Relaxed structures: I41/amd TaBO4(100) on Imma Zn2SnO4(101) [spinel (111)]

2 cells of TaBO4(100) on 2 of Zn2SnO4(101), with [010] along [1-1-1]; the film is strained by −0.6% and −3.0% in the plane and +1.0% along its normal. The learned potential PET-MAD placed the film on the substrate, for up to three pairs of terminations. DFT then relaxed up to 6 Å on each side of the interface, with the rest of the substrate held and the rest of the film rigid, and the same atoms of each slab alone.

The interface (24 B, 176 O, 20 Sn, 24 Ta and 40 Zn atoms), relaxed in r2SCAN+rVV10:
284
Lattice="-2.939 5.3651 0 -9.2958 -5.3651 0 0 0 57.6" pbc="T T F"
Zn -8.636 -0.339 7.174
Zn -8.955 -3.844 8.009
Zn -5.716 1.658 7.986
O -8.888 -1.935 8.091
O -10.181 0.592 8.066
O -7.394 0.719 8.056
O -4.175 0.649 8.195
O -1.223 0.619 8.232
O -5.74 3.475 8.178
O -5.854 -1.99 8.327
O -2.545 3.327 8.266
Zn -4.16 4.213 9.152
Sn -4.255 -1.083 9.267
Sn -2.668 1.545 9.271
Sn -8.783 1.63 9.346
Sn -10.418 -1.152 9.364
Zn -7.268 -1.124 9.513
O -8.858 -0.188 10.403
O -10.462 -2.86 10.513
O -7.276 -2.903 10.53
O -11.836 -0.321 10.523
O -5.735 -0.325 10.542
O -2.789 -0.178 10.474
O -7.302 2.487 10.5
O -4.04 2.52 10.486
Zn -5.608 1.558 11.12
Zn -8.883 -3.858 11.151
Zn -5.777 -1.985 11.804
Zn -2.704 3.379 11.766
Zn -8.966 -0.125 12.493
Zn -2.848 -0.125 12.493
O -8.915 -3.779 13.112
O -10.571 -1.108 13.101
O -7.317 -1.101 13.105
O -4.454 -1.108 13.101
O -5.736 1.586 13.112
O -8.874 1.756 13.101
O -2.757 1.756 13.101
O -4.139 4.264 13.105
Zn -10.49 -2.845 14.26
Sn -7.432 -2.845 14.26
Sn -11.96 -0.163 14.26
Sn -5.843 -0.163 14.26
Zn -7.312 2.52 14.26
Sn -4.253 2.52 14.26
O -8.928 -2.082 15.419
O -5.949 -1.912 15.408
O -10.485 0.775 15.414
O -7.231 0.782 15.419
O -4.368 0.775 15.414
O -1.114 0.782 15.419
O -5.75 3.283 15.419
O -2.77 3.453 15.408
Zn -8.837 -0.201 16.027
Zn -2.72 -0.201 16.027
Zn -9.027 -3.712 16.721
Zn -5.848 1.653 16.721
Zn -6.038 -1.859 17.416
Zn -2.86 3.506 17.416
O -10.508 -2.835 18.029
O -7.644 -2.842 18.024
O -8.927 -0.148 18.035
O -2.809 -0.148 18.035
O -12.065 0.022 18.024
O -5.947 0.022 18.024
O -7.329 2.53 18.029
O -4.466 2.523 18.024
Sn -9.033 -1.897 19.183
Zn -10.502 0.786 19.183
Sn -7.444 0.786 19.183
Zn -4.385 0.786 19.183
Sn -1.326 0.786 19.183
Sn -5.854 3.468 19.183
O -9.139 -3.646 20.331
O -10.421 -0.952 20.342
O -7.558 -0.959 20.337
O -4.304 -0.952 20.342
O -8.94 1.549 20.342
O -2.822 1.549 20.342
O -5.96 1.719 20.331
O -4.379 4.406 20.337
Zn -5.91 -1.935 20.95
Zn -2.731 3.43 20.95
Zn -9.039 -0.081 21.645
Zn -2.921 -0.081 21.645
Zn -9.229 -3.593 22.339
Zn -6.05 1.772 22.339
O -9.137 -1.712 22.948
O -3.02 -1.712 22.948
O -7.656 0.789 22.948
O -1.538 0.789 22.948
O -5.999 -1.882 22.958
O -10.52 0.796 22.952
O -4.402 0.796 22.952
O -2.821 3.483 22.958
Sn -10.634 -0.949 24.106
Zn -7.575 -0.949 24.106
Sn -4.516 -0.949 24.106
Sn -9.044 1.734 24.106
Sn -2.927 1.734 24.106
Zn -4.397 4.417 24.106
O -10.748 -2.693 25.261
O -7.494 -2.686 25.265
O -12.13 -0.185 25.265
O -6.013 -0.185 25.265
O -9.151 -0.015 25.254
O -3.033 -0.015 25.254
O -7.57 2.672 25.261
O -4.316 2.679 25.265
Zn -5.913 1.7 25.808
Zn -9.111 -3.683 25.962
Zn -6.164 -1.846 26.522
Zn -2.844 3.583 26.606
Zn -2.962 0.089 27.212
Zn -9.278 0.02 27.295
O -4.596 -0.93 27.683
O -6.147 -3.441 27.897
O -10.858 -0.919 27.905
O -7.541 -0.871 27.867
O -6.007 1.732 27.877
O -2.985 1.914 27.86
O -4.36 4.447 27.873
O -9.163 -3.604 27.954
Zn -4.582 -2.601 28.794
Sn -5.944 -0.068 28.847
Sn -4.437 2.721 28.98
Sn -7.663 -2.671 29.133
Sn -9.268 -5.334 29.169
Zn -10.724 -2.675 29.265
O -6.081 -1.679 30.046
O -7.707 -4.428 30.126
O -9.144 -1.809 30.088
O -4.718 0.949 30.132
O -6.072 3.398 30.058
O -3.048 3.595 30.181
O -1.469 0.872 30.278
Zn -3.052 -0.085 30.71
Zn -9.175 -0.08 30.773
Zn -6.017 1.96 31.346
O -7.55 0.899 31.698
O -3.832 -0.519 32.58
O -8.508 -3.229 32.664
O -9.46 -0.218 32.676
O -4.732 2.488 32.709
O -6.231 -3.13 33.643
B -7.625 -2.694 33.647
O -7.263 -1.257 33.6
O -1.579 -0.468 33.556
B -2.968 -0.01 33.627
Ta -7.924 0.66 33.605
O -2.623 1.43 33.564
O -10.557 -2.109 33.721
Ta -9.844 -3.995 33.777
Ta -5.23 -1.326 33.825
B -10.206 -0.678 33.755
O -11.591 -0.227 33.766
O -5.829 0.585 33.788
B -5.526 2.013 33.828
O -6.889 2.517 33.78
Ta -3.283 3.337 33.831
O -8.351 -3.1 34.897
O -3.676 -0.426 34.862
O -9.391 -0.22 34.884
O -4.736 2.473 34.949
O -5.576 -1.518 35.765
O -7.526 0.89 35.753
O -0.941 1.156 35.754
O -2.888 3.56 35.776
O -6.661 -3.419 36.896
Ta -8.714 -3.325 36.886
B -6.383 -1.999 36.907
O -10.014 -1.821 36.879
O -7.726 -1.498 36.899
B -11.355 -1.313 36.895
O -2.009 -0.74 36.895
Ta -4.06 -0.64 36.888
Ta -9.009 0.022 36.858
O -11.084 0.11 36.875
B -1.726 0.689 36.894
O -5.365 0.861 36.889
O -3.079 1.186 36.897
B -6.734 1.353 36.865
Ta -4.383 2.692 36.932
O -6.435 2.794 36.888
O -5.586 -1.523 38.012
O -7.5 0.895 38.012
O -0.938 1.159 38.012
O -2.852 3.578 38.012
O -8.357 -3.128 38.895
O -3.709 -0.446 38.895
O -9.378 -0.183 38.892
O -4.73 2.5 38.892
Ta -9.87 -4.005 40.019
O -6.22 -3.16 40.017
B -7.567 -2.659 40.02
O -10.447 -2.081 40.02
Ta -5.223 -1.323 40.019
O -7.287 -1.229 40.018
B -10.166 -0.652 40.018
O -1.572 -0.478 40.017
O -11.515 -0.151 40.019
B -2.92 0.024 40.02
O -5.799 0.601 40.02
Ta -7.864 0.696 40.019
O -2.639 1.454 40.018
B -5.518 2.031 40.018
O -6.867 2.531 40.019
Ta -3.216 3.378 40.019
O -8.354 -3.129 41.145
O -3.707 -0.446 41.145
O -9.379 -0.182 41.144
O -4.731 2.501 41.144
O -5.584 -1.524 42.025
O -7.502 0.896 42.027
O -0.937 1.158 42.025
O -2.854 3.578 42.027
O -10.013 -1.819 43.15
O -5.365 0.864 43.15
O -6.653 -3.422 43.153
Ta -8.718 -3.328 43.152
B -6.373 -1.993 43.151
O -7.721 -1.493 43.151
B -11.361 -1.318 43.152
O -2.006 -0.74 43.153
Ta -4.07 -0.646 43.152
Ta -9.016 0.019 43.151
O -11.08 0.113 43.151
B -1.725 0.69 43.151
O -3.073 1.19 43.151
B -6.713 1.365 43.152
Ta -4.368 2.701 43.151
O -6.432 2.795 43.151
O -5.586 -1.523 44.277
O -7.5 0.895 44.278
O -0.938 1.159 44.277
O -2.852 3.578 44.278
O -8.357 -3.128 45.16
O -3.709 -0.446 45.16
O -9.378 -0.183 45.157
O -4.73 2.5 45.157
Ta -9.879 -4.011 46.283
O -6.22 -3.161 46.271
B -7.568 -2.661 46.278
O -10.445 -2.077 46.278
Ta -5.231 -1.329 46.283
O -7.287 -1.233 46.278
B -10.164 -0.651 46.276
O -1.572 -0.479 46.271
O -11.513 -0.15 46.271
B -2.92 0.022 46.278
O -5.798 0.605 46.278
Ta -7.854 0.702 46.283
O -2.639 1.449 46.278
B -5.516 2.032 46.276
O -6.865 2.532 46.271
Ta -3.206 3.384 46.283
O -8.368 -3.134 47.405
O -3.72 -0.451 47.405
O -9.365 -0.176 47.405
O -4.717 2.506 47.405
O -5.61 -1.566 48.273
O -7.47 0.937 48.273
O -0.963 1.116 48.273
O -2.823 3.619 48.273
Ta -8.78 -3.367 49.37
Ta -4.133 -0.684 49.37
Ta -8.948 0.055 49.37
Ta -4.3 2.738 49.37
O -9.992 -1.783 49.55
O -7.737 -1.53 49.546
O -5.344 0.9 49.55
O -3.089 1.153 49.546
O -6.709 -3.415 49.572
B -6.347 -1.981 49.552
B -11.381 -1.334 49.554
O -2.061 -0.733 49.572
O -11.02 0.102 49.574
B -1.699 0.702 49.552
B -6.734 1.349 49.554
O -6.372 2.785 49.574
O -5.466 -1.453 50.532
O -7.615 0.823 50.534
O -0.818 1.229 50.532
O -2.968 3.505 50.534

The strained slab of I41/amd TaBO4(100) alone (24 B, 96 O and 24 Ta atoms), relaxed in r2SCAN+rVV10:
144
Lattice="-2.939 5.3651 0 -9.2958 -5.3651 0 0 0 32" pbc="T T F"
O -8.45 -3.21 7.063
O -3.802 -0.527 7.063
O -9.234 -0.115 7.062
O -4.586 2.567 7.063
O -6.171 -3.122 8.034
B -7.565 -2.68 8.04
O -10.483 -2.082 8.014
O -7.201 -1.243 8.014
B -10.119 -0.645 8.04
O -1.523 -0.439 8.034
O -11.513 -0.203 8.033
B -2.917 0.003 8.04
O -5.835 0.601 8.014
O -2.553 1.44 8.014
B -5.471 2.038 8.04
O -6.865 2.48 8.033
Ta -9.787 -3.98 8.213
Ta -5.139 -1.298 8.213
Ta -7.897 0.656 8.213
Ta -3.249 3.339 8.213
O -8.299 -3.095 9.312
O -3.651 -0.413 9.312
O -9.386 -0.229 9.312
O -4.738 2.454 9.312
O -5.542 -1.521 10.179
O -7.495 0.88 10.179
O -0.894 1.161 10.179
O -2.848 3.563 10.179
O -6.627 -3.427 11.306
Ta -8.682 -3.328 11.304
B -6.347 -1.998 11.31
O -9.988 -1.826 11.31
O -7.698 -1.498 11.31
B -11.338 -1.325 11.31
O -1.979 -0.745 11.306
Ta -4.034 -0.646 11.304
Ta -9.003 0.005 11.304
O -11.058 0.104 11.306
B -1.699 0.684 11.31
O -5.34 0.857 11.31
O -3.05 1.185 11.31
B -6.69 1.358 11.31
Ta -4.355 2.687 11.304
O -6.41 2.786 11.306
O -5.562 -1.529 12.427
O -7.476 0.889 12.428
O -0.914 1.153 12.427
O -2.828 3.571 12.428
O -8.332 -3.134 13.31
O -3.685 -0.452 13.31
O -9.354 -0.189 13.307
O -4.706 2.493 13.307
Ta -9.846 -4.011 14.434
O -6.196 -3.167 14.432
B -7.543 -2.665 14.435
O -10.423 -2.087 14.435
Ta -5.199 -1.329 14.434
O -7.263 -1.235 14.433
B -10.142 -0.658 14.433
O -1.548 -0.484 14.432
O -11.491 -0.158 14.434
B -2.896 0.017 14.435
O -5.775 0.595 14.435
Ta -7.84 0.689 14.434
O -2.615 1.448 14.433
B -5.494 2.025 14.433
O -6.843 2.525 14.434
Ta -3.192 3.372 14.434
O -8.33 -3.135 15.56
O -3.682 -0.452 15.56
O -9.355 -0.188 15.559
O -4.707 2.494 15.559
O -5.56 -1.53 16.44
O -7.478 0.89 16.442
O -0.912 1.152 16.44
O -2.83 3.572 16.442
O -6.629 -3.429 17.568
Ta -8.694 -3.334 17.567
B -6.348 -1.999 17.566
O -9.989 -1.825 17.565
O -7.697 -1.499 17.566
B -11.337 -1.324 17.567
Ta -4.046 -0.652 17.567
O -1.981 -0.746 17.568
Ta -8.992 0.013 17.567
O -11.056 0.106 17.566
B -1.701 0.683 17.566
O -5.341 0.857 17.565
O -3.049 1.184 17.566
B -6.689 1.359 17.567
Ta -4.344 2.695 17.567
O -6.408 2.789 17.566
O -5.562 -1.529 18.692
O -7.476 0.889 18.692
O -0.914 1.153 18.692
O -2.828 3.571 18.692
O -8.332 -3.134 19.575
O -3.685 -0.452 19.575
O -9.354 -0.189 19.572
O -4.706 2.493 19.572
Ta -9.855 -4.018 20.698
O -6.195 -3.167 20.686
B -7.544 -2.667 20.692
O -10.421 -2.083 20.693
Ta -5.207 -1.335 20.698
O -7.263 -1.239 20.693
B -10.14 -0.657 20.691
O -1.547 -0.485 20.686
O -11.489 -0.157 20.686
B -2.896 0.015 20.692
O -5.774 0.599 20.693
Ta -7.83 0.695 20.698
O -2.615 1.443 20.693
B -5.492 2.026 20.691
O -6.841 2.526 20.686
Ta -3.182 3.378 20.698
O -8.344 -3.14 21.82
O -3.696 -0.457 21.82
O -9.341 -0.183 21.82
O -4.693 2.5 21.82
O -5.586 -1.573 22.688
O -7.446 0.931 22.689
O -0.938 1.11 22.688
O -2.799 3.613 22.689
Ta -8.756 -3.373 23.785
Ta -4.109 -0.69 23.785
Ta -8.924 0.049 23.785
Ta -4.276 2.731 23.785
O -6.684 -3.422 23.988
B -6.323 -1.987 23.968
O -9.967 -1.789 23.965
O -7.713 -1.536 23.961
B -11.357 -1.34 23.969
O -2.037 -0.739 23.988
O -10.996 0.096 23.989
B -1.675 0.696 23.968
O -5.32 0.894 23.965
O -3.065 1.147 23.961
B -6.709 1.343 23.969
O -6.348 2.779 23.989
O -5.442 -1.459 24.947
O -7.591 0.817 24.949
O -0.794 1.223 24.947
O -2.943 3.499 24.949
